Relaxed structures from a DFT study of an adatom of W on free-standing monolayer h-BN

They can include metastable forms and reference structures, such as a clean host or a free molecule. Learned potentials proposed many of the starting structures, and made any amorphous part.

A slab (B81N81W, charge -1, net moment 5 μB), relaxed in HSE06:
163
Lattice="22.4557 0 0 -11.2278 19.4472 0 0 0 16" pbc="T T F"
N 7.491 1.437 6.445
N 9.987 1.437 6.45
B 8.739 2.156 6.448
N 8.739 3.598 6.45
N 1.253 7.921 6.448
N 3.748 7.92 6.447
N 6.243 7.92 6.448
B -4.983 8.639 6.448
B -2.489 8.639 6.445
B 0.005 8.639 6.444
B 2.5 8.64 6.444
B 4.995 8.641 6.447
B 14.978 8.64 6.45
N -4.984 10.081 6.434
N -2.489 10.082 6.432
N 0.006 10.081 6.432
N 2.501 10.081 6.437
N 4.996 10.081 6.447
N 12.482 10.081 6.449
N 14.977 10.081 6.44
B -6.231 10.801 6.435
B -3.736 10.801 6.43
B -1.242 10.801 6.429
B 1.253 10.801 6.433
B 3.748 10.802 6.443
B 13.729 10.802 6.445
N -6.231 12.241 6.43
N -3.736 12.242 6.423
N -1.242 12.242 6.424
N 1.253 12.241 6.431
N 3.748 12.241 6.447
N 13.73 12.241 6.446
B -7.479 12.963 6.439
B -4.984 12.962 6.426
B -2.489 12.962 6.423
B 0.006 12.962 6.428
B 2.501 12.963 6.441
N -7.477 14.401 6.442
N -4.983 14.402 6.425
N -2.489 14.402 6.422
N 0.005 14.402 6.429
N 2.499 14.401 6.447
B -6.232 15.123 6.435
B -3.737 15.122 6.424
B -1.241 15.122 6.427
B 1.254 15.123 6.441
N -6.23 16.562 6.44
N -3.736 16.562 6.427
N -1.242 16.562 6.43
N 1.252 16.562 6.448
B -4.985 17.283 6.436
B -2.489 17.283 6.431
B 0.007 17.283 6.443
N -4.984 18.723 6.442
N -2.489 18.723 6.435
N 0.006 18.723 6.45
B -3.738 19.443 6.441
B -1.24 19.443 6.445
N 2.5 1.436 6.531
N 4.995 1.436 6.467
N 12.482 1.436 6.478
N 14.977 1.436 6.544
B 3.742 2.154 6.495
B 6.241 2.156 6.456
B 11.237 2.156 6.464
B 13.736 2.154 6.507
N 1.252 3.598 6.534
N 3.747 3.597 6.486
N 6.243 3.598 6.456
N 11.235 3.598 6.464
N 13.73 3.598 6.499
N 16.225 3.598 6.545
B -2.489 4.315 6.543
B 0 4.314 6.527
B 2.495 4.314 6.497
B 4.992 4.316 6.466
B 7.49 4.317 6.452
B 9.988 4.317 6.456
B 12.486 4.316 6.476
B 14.983 4.314 6.509
B 17.477 4.314 6.535
N -2.489 5.763 6.492
N 0.005 5.761 6.484
N 2.5 5.759 6.471
N 4.995 5.759 6.457
N 7.491 5.759 6.45
N 9.987 5.759 6.454
N 12.482 5.759 6.466
N 14.978 5.759 6.482
N 17.472 5.761 6.491
B -3.735 6.477 6.479
B -1.243 6.477 6.476
B 1.25 6.477 6.468
B 3.745 6.477 6.458
B 6.242 6.479 6.451
B 8.739 6.479 6.451
B 11.236 6.479 6.457
B 13.732 6.477 6.467
B 16.227 6.477 6.476
N -3.736 7.922 6.453
N -1.242 7.922 6.45
N 8.739 7.92 6.451
N 11.234 7.92 6.453
N 13.73 7.92 6.454
N 16.225 7.921 6.455
B 7.491 8.642 6.452
B 9.987 8.642 6.454
B 12.483 8.641 6.452
N 7.491 10.081 6.458
N 9.987 10.081 6.459
B 6.244 10.805 6.458
B 8.739 10.806 6.468
B 11.234 10.805 6.459
N 6.243 12.242 6.47
N 8.739 12.243 6.487
N 11.234 12.242 6.47
B 4.997 12.966 6.466
B 7.492 12.97 6.497
B 9.986 12.97 6.496
B 12.481 12.966 6.464
N 4.994 14.402 6.482
N 7.491 14.403 6.533
N 9.987 14.403 6.532
N 12.483 14.402 6.477
B -8.728 15.125 6.466
B 3.75 15.125 6.472
B 6.245 15.13 6.525
B 11.233 15.13 6.521
N -8.724 16.561 6.48
N 3.746 16.561 6.489
B -9.977 17.285 6.531
B -7.482 17.283 6.465
B 2.504 17.283 6.475
B 4.999 17.285 6.54
N -7.478 18.722 6.475
N 2.5 18.722 6.487
B -8.734 19.441 6.52
B -6.235 19.442 6.462
B 1.257 19.442 6.472
B 3.756 19.441 6.532
B 1.242 2.151 6.579
B 16.236 2.151 6.59
N -1.242 3.602 6.561
N 18.719 3.602 6.565
B 8.739 15.136 6.579
N 6.24 16.561 6.559
N 11.238 16.561 6.552
N -9.971 18.721 6.552
N 4.993 18.721 6.563
N 0.007 1.438 6.661
N 17.471 1.438 6.67
B 18.734 2.152 6.671
B 21.2 2.152 6.667
N 8.739 16.562 6.661
B 7.489 17.298 6.665
B 9.989 17.298 6.661
B 6.256 19.434 6.67
B 11.222 19.435 6.661
N 19.967 1.455 6.768
N 7.477 18.715 6.767
N 10.002 18.715 6.762
B 8.74 19.443 7.137
W 8.744 19.439 9.578

A slab (B81N81W, charge -1, net moment 1 μB), relaxed in HSE06:
163
Lattice="22.4557 0 0 -11.2278 19.4472 0 0 0 16" pbc="T T F"
B 12.476 -0.001 6.94
N 12.476 1.44 6.947
N 11.228 3.601 6.945
N 13.724 3.601 6.948
B 9.979 4.32 6.944
B 12.476 4.321 6.94
N -2.494 5.766 6.929
N 0 5.771 6.912
N 2.496 5.77 6.908
N 4.991 5.766 6.92
N 7.486 5.763 6.926
N 9.981 5.762 6.927
N 12.476 5.762 6.929
N 14.972 5.762 6.934
N 17.467 5.763 6.937
B -3.74 6.482 6.921
B -1.246 6.484 6.906
B 1.248 6.485 6.894
B 3.743 6.484 6.899
B 6.236 6.482 6.91
B 8.731 6.482 6.917
B 11.228 6.482 6.922
B 13.725 6.482 6.926
B 16.221 6.482 6.927
N -3.741 7.925 6.898
N -1.247 7.927 6.88
N 1.248 7.928 6.868
N 3.744 7.927 6.872
N 6.238 7.925 6.886
N 8.733 7.923 6.901
N 11.228 7.923 6.913
N 13.724 7.923 6.917
N 16.219 7.923 6.911
B -4.988 8.644 6.9
B -2.494 8.644 6.883
B 0.001 8.645 6.866
B 2.496 8.645 6.863
B 4.99 8.644 6.873
B 7.485 8.644 6.889
B 9.98 8.644 6.905
B 12.476 8.645 6.915
B 14.972 8.644 6.913
N -4.988 10.084 6.894
N -2.493 10.085 6.873
N 0.001 10.086 6.856
N 2.496 10.086 6.853
N 4.99 10.085 6.864
N 7.485 10.084 6.883
N 9.98 10.084 6.905
N 12.476 10.084 6.918
N 14.972 10.083 6.912
B -6.236 10.806 6.907
B -3.741 10.805 6.884
B -1.246 10.805 6.864
B 1.248 10.805 6.854
B 3.743 10.805 6.858
B 6.238 10.805 6.875
B 8.733 10.806 6.899
B 11.229 10.808 6.92
B 13.724 10.808 6.923
N -6.234 12.243 6.916
N -3.739 12.244 6.889
N -1.245 12.245 6.868
N 1.248 12.246 6.858
N 3.742 12.245 6.863
N 6.236 12.244 6.881
N 8.731 12.243 6.91
N 11.228 12.244 6.939
N 13.725 12.244 6.941
B -7.483 12.968 6.943
B -4.988 12.966 6.911
B -2.493 12.965 6.884
B 0.001 12.966 6.868
B 2.496 12.966 6.865
B 4.99 12.966 6.879
B 7.485 12.966 6.905
B 9.98 12.968 6.94
N -4.984 14.402 6.93
N -2.491 14.404 6.899
N 0.002 14.405 6.881
N 2.495 14.405 6.879
N 4.988 14.404 6.896
N 7.481 14.402 6.926
B -3.741 15.126 6.927
B -1.246 15.126 6.899
B 1.248 15.126 6.888
B 3.743 15.126 6.897
B 6.237 15.126 6.925
N -1.244 16.565 6.919
N 1.248 16.566 6.906
N 3.741 16.565 6.918
B -2.494 17.286 6.947
B 0.001 17.286 6.92
B 2.496 17.286 6.92
B 4.991 17.286 6.947
N 0.002 18.727 6.936
N 2.495 18.727 6.937
B 9.98 -0.001 6.954
B 14.973 -0.001 6.957
N 7.487 1.44 7.008
N 9.981 1.44 6.96
N 14.971 1.44 6.964
N 17.466 1.44 7.014
B 6.229 2.156 7.031
B 8.729 2.159 6.976
B 11.227 2.16 6.95
B 13.725 2.16 6.953
B 16.224 2.159 6.983
B 18.724 2.156 7.037
N -1.247 3.61 6.997
N 1.248 3.617 6.975
N 3.744 3.61 6.992
N 6.238 3.603 6.987
N 8.733 3.601 6.961
N 16.219 3.601 6.969
N 18.714 3.603 6.995
B -2.49 4.321 6.974
B 0.002 4.324 6.96
B 2.495 4.324 6.957
B 4.986 4.321 6.967
B 7.481 4.319 6.958
B 14.974 4.32 6.95
B 17.471 4.319 6.967
B 12.476 12.973 6.962
N -7.478 14.4 6.973
N 9.975 14.4 6.971
N 12.476 14.403 7.005
B -8.728 15.132 7.02
B -6.235 15.126 6.968
B 8.732 15.126 6.966
B 11.225 15.132 7.02
N -6.226 16.56 7.004
N -3.736 16.564 6.954
N 6.232 16.564 6.954
N 8.723 16.56 7.004
B -4.988 17.286 6.999
B 7.485 17.286 7
N -9.979 18.723 6.957
N -4.983 18.724 7.033
N -2.492 18.726 6.965
N 4.988 18.726 6.968
N 7.48 18.724 7.036
B -3.745 19.445 7.003
B 6.242 19.445 7.007
N 4.992 1.442 7.092
N 19.96 1.442 7.096
N 0.001 1.465 7.131
N 2.496 1.465 7.132
B -1.234 2.16 7.078
B 1.248 2.169 7.075
B 3.731 2.16 7.077
N -8.717 16.554 7.075
N 11.214 16.554 7.076
B -7.479 17.287 7.081
B 9.976 17.287 7.081
B -6.244 19.44 7.104
B 8.741 19.44 7.106
B -9.979 17.29 7.179
N -7.467 18.716 7.165
N 9.964 18.716 7.165
B -11.21 19.443 7.313
B -8.748 19.443 7.314
W -9.978 18.747 9.147

A slab (B81N81W, charge +1, net moment 5 μB), relaxed in rev-vdW-DF2:
163
Lattice="22.5838 0 0 -11.2919 19.5581 0 0 0 16" pbc="T T F"
B 2.518 0 0.047
B 5.023 0.001 0.04
B 7.529 0.001 0.038
B 10.036 0.001 0.032
B 12.543 0.001 0.026
B 15.048 0 0.034
N 5.02 1.45 0.035
N 7.529 1.449 0.033
N 10.037 1.449 0.027
N 12.545 1.45 0.02
N 2.513 1.45 0.044
N 15.053 1.45 0.03
B 3.774 2.177 0.035
B 6.277 2.175 0.032
B 8.783 2.175 0.028
B 11.288 2.175 0.02
B 13.792 2.177 0.019
B 16.291 2.18 0.044
N 1.258 3.624 0.045
N 3.767 3.623 0.03
N 6.275 3.623 0.028
N 8.783 3.623 0.024
N 11.291 3.623 0.016
N 13.799 3.623 0.014
N 16.307 3.624 0.034
B 5.025 4.35 0.026
B 7.53 4.348 0.025
B 10.035 4.348 0.019
B 12.541 4.35 0.011
B 0.016 4.359 0.046
B 2.521 4.353 0.031
B 15.045 4.353 0.016
B 17.55 4.359 0.039
N -2.509 5.794 0.035
N 0.003 5.797 0.029
N 2.512 5.796 0.024
N 5.021 5.796 0.024
N 7.529 5.796 0.023
N 10.037 5.796 0.018
N 12.545 5.796 0.01
N 15.053 5.796 0.009
N 17.562 5.797 0.021
B -3.768 6.526 0.022
B -1.25 6.526 0.026
B 1.263 6.526 0.022
B 3.77 6.523 0.022
B 6.276 6.521 0.023
B 8.783 6.52 0.021
B 11.289 6.521 0.013
B 13.795 6.523 0.008
B 16.303 6.526 0.011
N -3.764 7.967 0.017
N -1.254 7.967 0.02
N 1.257 7.969 0.019
N 3.766 7.969 0.021
N 6.274 7.968 0.023
N 8.783 7.968 0.021
N 11.291 7.968 0.015
N 13.8 7.969 0.01
N 16.309 7.969 0.01
B -5.021 8.695 0.014
B -2.509 8.695 0.019
B 0.003 8.695 0.02
B 2.513 8.695 0.02
B 5.021 8.693 0.022
B 7.529 8.692 0.022
B 10.036 8.692 0.019
B 12.544 8.693 0.013
B 15.052 8.695 0.011
N -5.019 10.141 0.021
N -2.509 10.14 0.024
N 0.001 10.141 0.024
N 2.51 10.141 0.023
N 5.019 10.141 0.023
N 7.528 10.14 0.023
N 10.037 10.14 0.021
N 12.546 10.141 0.018
N 15.055 10.141 0.018
B -6.275 10.866 0.023
B -3.764 10.867 0.026
B -1.254 10.867 0.027
B 1.256 10.866 0.025
B 3.766 10.865 0.023
B 6.274 10.863 0.023
B 8.783 10.862 0.022
B 11.291 10.863 0.021
B 13.8 10.865 0.02
N -6.274 12.314 0.031
N -3.764 12.314 0.035
N -1.254 12.314 0.034
N 1.255 12.314 0.03
N 3.765 12.313 0.025
N 6.274 12.313 0.023
N 8.783 12.312 0.024
N 11.292 12.313 0.024
N 13.801 12.314 0.027
B -7.528 13.037 0.032
B -5.019 13.039 0.036
B -2.509 13.039 0.037
B 0 13.039 0.034
B 2.51 13.037 0.028
B 5.019 13.034 0.024
B 7.528 13.032 0.024
B 10.038 13.032 0.025
B 12.547 13.034 0.027
N -7.529 14.487 0.038
N -5.019 14.488 0.043
N -2.509 14.487 0.043
N 0.001 14.488 0.037
N 2.51 14.487 0.03
N 5.019 14.485 0.027
N 7.528 14.484 0.029
N 10.037 14.484 0.031
N 12.546 14.486 0.033
B -8.781 15.208 0.037
B -6.273 15.211 0.042
B -3.764 15.212 0.044
B -1.255 15.212 0.041
B 1.254 15.211 0.034
B 3.763 15.208 0.028
B 6.272 15.202 0.03
B 8.783 15.199 0.035
B 11.294 15.202 0.035
N -8.784 16.661 0.043
N -6.274 16.661 0.045
N -3.764 16.661 0.046
N -1.254 16.661 0.041
N 1.256 16.661 0.033
N 3.765 16.661 0.031
N 6.273 16.657 0.039
N 11.292 16.657 0.046
B -10.033 17.378 0.048
B -7.525 17.383 0.044
B -5.017 17.385 0.044
B -2.509 17.385 0.042
B -0.001 17.385 0.035
B 2.507 17.383 0.031
B 5.015 17.378 0.038
N -7.528 18.835 0.044
N -5.019 18.835 0.042
N -2.509 18.834 0.039
N 0 18.835 0.031
N 2.51 18.835 0.029
N 5.02 18.834 0.047
N 0.006 1.45 0.089
N 17.56 1.45 0.082
B -1.214 2.197 0.123
B 1.274 2.18 0.055
B 18.779 2.197 0.12
N -1.251 3.626 0.08
N 18.816 3.626 0.077
B -2.509 4.361 0.062
N 8.783 16.657 0.052
B 7.525 17.365 0.055
B 10.041 17.365 0.059
N -10.038 18.834 0.058
N 7.526 18.828 0.088
N 10.039 18.829 0.092
B 8.783 19.511 0.127
B -11.279 19.551 0.078
B 6.261 19.551 0.071
N 20.074 1.449 0.273
W 20.078 1.455 2.408

A slab (B81N81W, net moment 6 μB), relaxed in r2SCAN+rVV10:
163
Lattice="22.4948 0 0 -11.2474 19.4811 0 0 0 16" pbc="T T F"
B 2.505 0 6.603
B 5.002 0 6.603
B 7.5 -0.001 6.615
B 9.999 -0.001 6.631
B 12.498 -0.001 6.647
B 17.495 0 6.647
B 19.992 0 6.632
N 0.001 1.448 6.625
N 2.502 1.443 6.612
N 5.001 1.443 6.612
N 7.5 1.442 6.624
N 9.999 1.442 6.642
N 19.995 1.443 6.643
B -1.251 2.168 6.638
B 1.254 2.168 6.622
B 3.752 2.165 6.615
B 6.25 2.164 6.621
B 8.749 2.164 6.636
N -1.249 3.609 6.643
N 1.251 3.609 6.626
N 3.751 3.607 6.622
N 6.25 3.607 6.628
N 8.749 3.607 6.642
B 0.001 4.33 6.637
B 2.502 4.33 6.625
B 5.001 4.329 6.626
B 7.5 4.329 6.636
N 0.001 5.772 6.639
N 2.501 5.772 6.627
N 5 5.772 6.627
N 7.5 5.772 6.637
B -1.249 6.494 6.646
B 1.251 6.494 6.631
B 3.751 6.494 6.626
B 6.25 6.493 6.63
B 8.749 6.493 6.642
N -1.249 7.936 6.64
N 1.251 7.936 6.627
N 3.75 7.936 6.622
N 6.25 7.936 6.627
N 8.749 7.936 6.636
N 11.248 7.936 6.648
B -2.498 8.658 6.641
B 0.001 8.658 6.629
B 2.501 8.658 6.622
B 5 8.658 6.621
B 7.5 8.657 6.628
B 9.999 8.657 6.638
B 12.498 8.657 6.648
N -4.998 10.101 6.637
N -2.498 10.101 6.63
N 0.001 10.101 6.622
N 2.5 10.101 6.616
N 5 10.101 6.616
N 7.499 10.1 6.621
N 9.999 10.1 6.629
N 12.498 10.1 6.636
N 14.998 10.1 6.639
B -6.247 10.822 6.631
B -3.748 10.822 6.627
B -1.249 10.822 6.622
B 1.251 10.822 6.616
B 3.75 10.822 6.614
B 6.25 10.822 6.616
B 8.749 10.822 6.621
B 11.249 10.822 6.627
B 13.748 10.822 6.63
N -6.247 12.265 6.615
N -3.748 12.265 6.614
N -1.249 12.265 6.613
N 1.251 12.265 6.612
N 3.75 12.265 6.611
N 6.249 12.265 6.611
N 8.749 12.265 6.613
N 11.249 12.265 6.615
N 13.748 12.265 6.615
B -7.497 12.986 6.609
B -4.998 12.986 6.609
B -2.498 12.987 6.61
B 0.001 12.987 6.612
B 2.5 12.987 6.612
B 5 12.986 6.611
B 7.499 12.986 6.611
B 9.999 12.986 6.611
B 12.498 12.986 6.61
N -7.497 14.429 6.597
N -4.997 14.429 6.599
N -2.498 14.43 6.605
N 0.001 14.43 6.611
N 2.5 14.43 6.614
N 5 14.429 6.614
N 7.499 14.429 6.61
N 9.999 14.429 6.606
N 12.498 14.429 6.6
B -8.746 15.15 6.595
B 8.748 15.149 6.609
B 11.249 15.15 6.602
B -6.247 15.151 6.595
B -3.748 15.151 6.601
B -1.249 15.151 6.609
B 1.251 15.151 6.616
B 3.75 15.151 6.618
B 6.249 15.151 6.615
N -8.746 16.593 6.59
N -6.247 16.594 6.592
N -3.748 16.594 6.6
N -1.248 16.594 6.613
N 1.251 16.594 6.623
N 3.75 16.594 6.627
N 6.249 16.594 6.623
N 8.748 16.593 6.611
N 11.249 16.593 6.601
B -9.995 17.312 6.598
B -7.496 17.315 6.592
B -4.997 17.316 6.597
B -2.498 17.316 6.61
B 0.001 17.316 6.623
B 2.5 17.316 6.632
B 4.999 17.316 6.632
B 7.498 17.315 6.622
B 9.997 17.311 6.611
N -9.992 18.756 6.603
N -7.495 18.759 6.595
N -4.997 18.759 6.603
N -2.498 18.759 6.618
N 0.001 18.759 6.634
N 2.5 18.759 6.645
N 4.999 18.759 6.645
N 7.497 18.758 6.633
N 9.994 18.756 6.619
B 0.002 -0.001 6.652
B 14.997 -0.001 6.653
N 12.498 1.442 6.658
N 14.997 1.442 6.666
N 17.496 1.442 6.661
B 11.248 2.164 6.654
B 13.747 2.164 6.667
B 16.246 2.164 6.67
B 18.745 2.165 6.658
N 11.248 3.607 6.659
N 13.748 3.607 6.673
N 16.247 3.607 6.677
N 18.746 3.607 6.665
B -2.5 4.33 6.656
B 9.999 4.329 6.651
B 12.498 4.329 6.667
B 14.997 4.329 6.677
B 17.496 4.329 6.673
N -2.499 5.772 6.657
N 9.999 5.771 6.65
N 12.498 5.772 6.665
N 14.997 5.772 6.675
N 17.497 5.772 6.672
B -3.749 6.494 6.662
B 11.248 6.493 6.655
B 13.748 6.493 6.667
B 16.247 6.493 6.671
N -3.748 7.936 6.653
N 13.748 7.936 6.658
N 16.247 7.936 6.661
B -4.998 8.658 6.651
B 14.997 8.658 6.654
W 22.427 0.043 9.41

A slab (B81N81W, net moment 6 μB), relaxed in rev-vdW-DF2:
163
Lattice="22.5838 0 0 -11.2919 19.5581 0 0 0 16" pbc="T T F"
B 0.009 0.005 0.026
B 2.513 0.001 0.006
B 5.02 0 0.009
B 7.529 0 0.013
B 10.037 0 0.014
B 12.546 0 0.014
B 15.054 0 0.011
B 17.562 0.001 0.008
B 20.066 0.005 0.026
N 2.51 1.449 0.009
N 5.019 1.449 0.012
N 7.528 1.449 0.014
N 10.037 1.449 0.015
N 12.546 1.449 0.015
N 15.055 1.449 0.013
N 17.564 1.449 0.011
N 0.001 1.453 0.005
N 20.073 1.452 0.005
B -1.255 2.177 0.004
B 1.257 2.176 0.006
B 3.765 2.174 0.011
B 6.274 2.173 0.014
B 8.783 2.173 0.016
B 11.292 2.173 0.016
B 13.8 2.173 0.015
B 16.309 2.174 0.013
B 18.817 2.176 0.007
N -1.255 3.623 0.002
N 1.255 3.623 0.006
N 3.764 3.622 0.012
N 6.274 3.622 0.015
N 8.783 3.622 0.017
N 11.292 3.622 0.017
N 13.801 3.622 0.016
N 16.31 3.622 0.013
N 18.819 3.623 0.007
B -2.51 4.348 0.005
B 0.001 4.348 0.005
B 2.51 4.347 0.01
B 5.019 4.347 0.014
B 7.528 4.346 0.016
B 10.037 4.346 0.017
B 12.546 4.346 0.017
B 15.055 4.347 0.015
B 17.564 4.347 0.01
N -2.51 5.796 0.007
N 0 5.796 0.007
N 2.51 5.796 0.011
N 5.019 5.795 0.014
N 7.528 5.795 0.017
N 10.037 5.795 0.017
N 12.546 5.795 0.017
N 15.055 5.795 0.015
N 17.565 5.796 0.011
B -3.764 6.52 0.01
B -1.255 6.52 0.008
B 1.255 6.52 0.01
B 3.764 6.52 0.013
B 6.273 6.519 0.016
B 8.783 6.519 0.017
B 11.292 6.519 0.017
B 13.801 6.519 0.016
B 16.31 6.52 0.013
N -3.764 7.968 0.011
N -1.255 7.968 0.009
N 1.255 7.968 0.011
N 3.764 7.968 0.013
N 6.273 7.968 0.016
N 8.783 7.968 0.017
N 11.292 7.968 0.017
N 13.801 7.968 0.015
N 16.31 7.968 0.013
B -5.019 8.693 0.012
B -2.509 8.693 0.01
B 0 8.693 0.01
B 2.509 8.693 0.012
B 5.019 8.692 0.014
B 7.528 8.692 0.016
B 10.037 8.692 0.016
B 12.546 8.692 0.016
B 15.056 8.692 0.014
N -5.019 10.141 0.011
N -2.509 10.141 0.01
N 0 10.141 0.011
N 2.509 10.141 0.012
N 5.018 10.141 0.014
N 7.528 10.141 0.015
N 10.037 10.141 0.015
N 12.547 10.141 0.014
N 15.056 10.141 0.013
B -6.273 10.865 0.012
B -3.764 10.866 0.011
B -1.255 10.866 0.01
B 1.255 10.866 0.011
B 3.764 10.865 0.013
B 6.273 10.865 0.014
B 8.782 10.865 0.015
B 11.292 10.865 0.014
B 13.801 10.865 0.013
N -6.273 12.314 0.01
N -3.764 12.314 0.01
N -1.255 12.314 0.01
N 1.254 12.314 0.011
N 3.764 12.314 0.012
N 6.273 12.314 0.012
N 8.782 12.314 0.013
N 11.292 12.314 0.012
N 13.802 12.314 0.01
B -7.528 13.038 0.009
B -5.018 13.038 0.01
B -2.509 13.039 0.01
B 0 13.039 0.011
B 2.509 13.038 0.011
B 5.018 13.038 0.011
B 7.527 13.037 0.011
B 10.037 13.037 0.012
B 12.547 13.037 0.01
N -7.527 14.487 0.007
N -5.018 14.487 0.009
N -2.509 14.487 0.01
N 0 14.487 0.011
N 2.509 14.487 0.011
N 5.018 14.487 0.009
N 7.527 14.486 0.008
N 10.037 14.486 0.01
N 12.547 14.486 0.006
B -8.782 15.21 0.005
B -6.273 15.211 0.007
B -3.764 15.212 0.01
B -1.255 15.212 0.011
B 1.254 15.212 0.011
B 3.763 15.211 0.01
B 6.272 15.21 0.007
B 8.781 15.208 0.008
B 11.293 15.208 0.007
N -8.781 16.66 0.002
N -6.273 16.66 0.006
N -3.764 16.66 0.01
N -1.255 16.661 0.012
N 1.254 16.66 0.011
N 3.763 16.66 0.009
N 6.272 16.66 0.005
N 8.78 16.658 0.007
N 11.295 16.658 0.005
B -10.034 17.383 0.004
B -7.526 17.385 0.005
B -5.018 17.385 0.009
B -2.509 17.385 0.012
B 0 17.385 0.012
B 2.508 17.385 0.011
B 5.017 17.385 0.007
B 7.525 17.383 0.006
B 10.037 17.375 0.026
N -10.033 18.833 0.005
N -7.526 18.834 0.005
N -5.018 18.834 0.01
N -2.509 18.834 0.013
N 0 18.834 0.014
N 2.508 18.834 0.012
N 5.017 18.834 0.008
N 7.524 18.833 0.007
N 10.037 18.834 0.022
W 10.055 18.838 2.686

A slab (B81N81W, charge -1, net moment 5 μB), relaxed in rev-vdW-DF2:
163
Lattice="22.5838 0 0 -11.2919 19.5581 0 0 0 16" pbc="T T F"
B 7.525 -0.002 0.039
B 10.036 -0.001 0.034
B 12.547 -0.001 0.034
B 15.059 -0.002 0.039
N 7.528 1.448 0.049
N 10.037 1.448 0.043
N 12.547 1.448 0.043
N 15.056 1.448 0.049
B 8.78 2.171 0.05
B 11.292 2.172 0.047
B 13.804 2.171 0.05
N -2.509 5.798 0.038
N 0 5.799 0.033
N 2.509 5.798 0.038
N 5.018 5.795 0.049
N 17.566 5.795 0.049
B -3.761 6.518 0.039
B -1.253 6.518 0.029
B 1.253 6.518 0.029
B 3.761 6.518 0.039
B 6.27 6.518 0.05
B 16.314 6.518 0.05
N -3.763 7.969 0.029
N -1.254 7.971 0.018
N 1.255 7.971 0.018
N 3.764 7.969 0.029
N 6.273 7.968 0.043
N 16.311 7.968 0.043
B -5.017 8.692 0.034
B -2.508 8.692 0.021
B 0 8.692 0.015
B 2.508 8.692 0.021
B 5.017 8.692 0.034
B 7.527 8.693 0.048
B 15.057 8.693 0.048
N -5.018 10.142 0.028
N -2.509 10.142 0.014
N 0 10.143 0.009
N 2.509 10.142 0.014
N 5.018 10.142 0.028
N 7.527 10.142 0.043
N 15.057 10.142 0.043
B -6.273 10.867 0.034
B -3.763 10.866 0.019
B -1.254 10.866 0.009
B 1.254 10.866 0.009
B 3.763 10.866 0.019
B 6.273 10.867 0.034
N -6.272 12.314 0.029
N -3.763 12.314 0.014
N -1.254 12.315 0.006
N 1.254 12.315 0.006
N 3.763 12.314 0.014
N 6.272 12.314 0.03
N 8.782 12.315 0.049
N 13.802 12.315 0.049
B -7.528 13.042 0.039
B -5.018 13.04 0.021
B -2.509 13.039 0.009
B 0 13.039 0.006
B 2.509 13.039 0.01
B 5.018 13.04 0.021
B 7.528 13.042 0.04
N -7.525 14.486 0.038
N -5.016 14.486 0.018
N -2.508 14.487 0.009
N 0 14.487 0.006
N 2.508 14.487 0.009
N 5.016 14.486 0.018
N 7.526 14.486 0.038
B -6.274 15.213 0.03
B -3.764 15.212 0.015
B -1.255 15.212 0.009
B 1.255 15.212 0.01
B 3.764 15.212 0.015
B 6.274 15.213 0.03
N -6.269 16.658 0.033
N -3.762 16.659 0.018
N -1.254 16.66 0.014
N 1.254 16.66 0.014
N 3.762 16.659 0.018
N 6.269 16.658 0.033
B -5.02 17.384 0.03
B -2.51 17.384 0.021
B 0 17.384 0.019
B 2.51 17.384 0.021
B 5.02 17.384 0.03
N -5.016 18.832 0.038
N -2.508 18.833 0.029
N 0 18.833 0.028
N 2.508 18.833 0.029
N 5.017 18.832 0.038
N 2.51 1.449 0.145
N 5.019 1.448 0.073
N 17.565 1.448 0.073
N 20.074 1.449 0.144
B -1.242 2.168 0.139
B 1.243 2.168 0.14
B 3.753 2.167 0.1
B 6.267 2.17 0.062
B 16.317 2.17 0.062
B 18.831 2.167 0.1
N -1.255 3.627 0.068
N 1.255 3.627 0.068
N 3.763 3.622 0.073
N 6.273 3.621 0.062
N 8.782 3.621 0.056
N 11.292 3.621 0.054
N 13.802 3.621 0.056
N 16.311 3.621 0.062
N 18.821 3.622 0.073
B -2.504 4.343 0.06
B 0 4.344 0.059
B 2.504 4.343 0.06
B 5.013 4.342 0.062
B 7.524 4.344 0.059
B 10.036 4.345 0.057
B 12.548 4.345 0.057
B 15.06 4.344 0.059
B 17.571 4.342 0.062
N 7.527 5.795 0.056
N 10.037 5.795 0.058
N 12.547 5.795 0.058
N 15.057 5.795 0.056
B 8.781 6.519 0.057
B 11.292 6.519 0.059
B 13.803 6.519 0.057
N 8.782 7.968 0.054
N 11.292 7.968 0.058
N 13.802 7.968 0.054
B 10.037 8.694 0.057
B 12.547 8.694 0.057
N 10.037 10.142 0.056
N 12.547 10.142 0.056
B 8.782 10.869 0.05
B 11.292 10.87 0.059
B 13.801 10.869 0.05
N 11.292 12.315 0.063
B 10.038 13.046 0.062
B 12.546 13.046 0.062
N 10.036 14.488 0.073
N 12.547 14.488 0.073
B -8.783 15.218 0.06
B 8.783 15.218 0.06
B 11.292 15.225 0.1
N -8.778 16.658 0.068
N 8.778 16.658 0.068
N 11.292 16.66 0.144
B -10.035 17.398 0.14
B -7.53 17.386 0.059
B 7.53 17.386 0.059
B 10.036 17.398 0.139
N -7.524 18.831 0.068
N 7.524 18.831 0.068
B -8.793 19.55 0.14
B -6.279 19.555 0.06
B 6.279 19.555 0.06
B 8.793 19.55 0.139
N 0 1.464 0.206
N -10.024 18.826 0.206
N 10.024 18.826 0.206
B 0 0 0.539
W -0.002 0.002 3.007
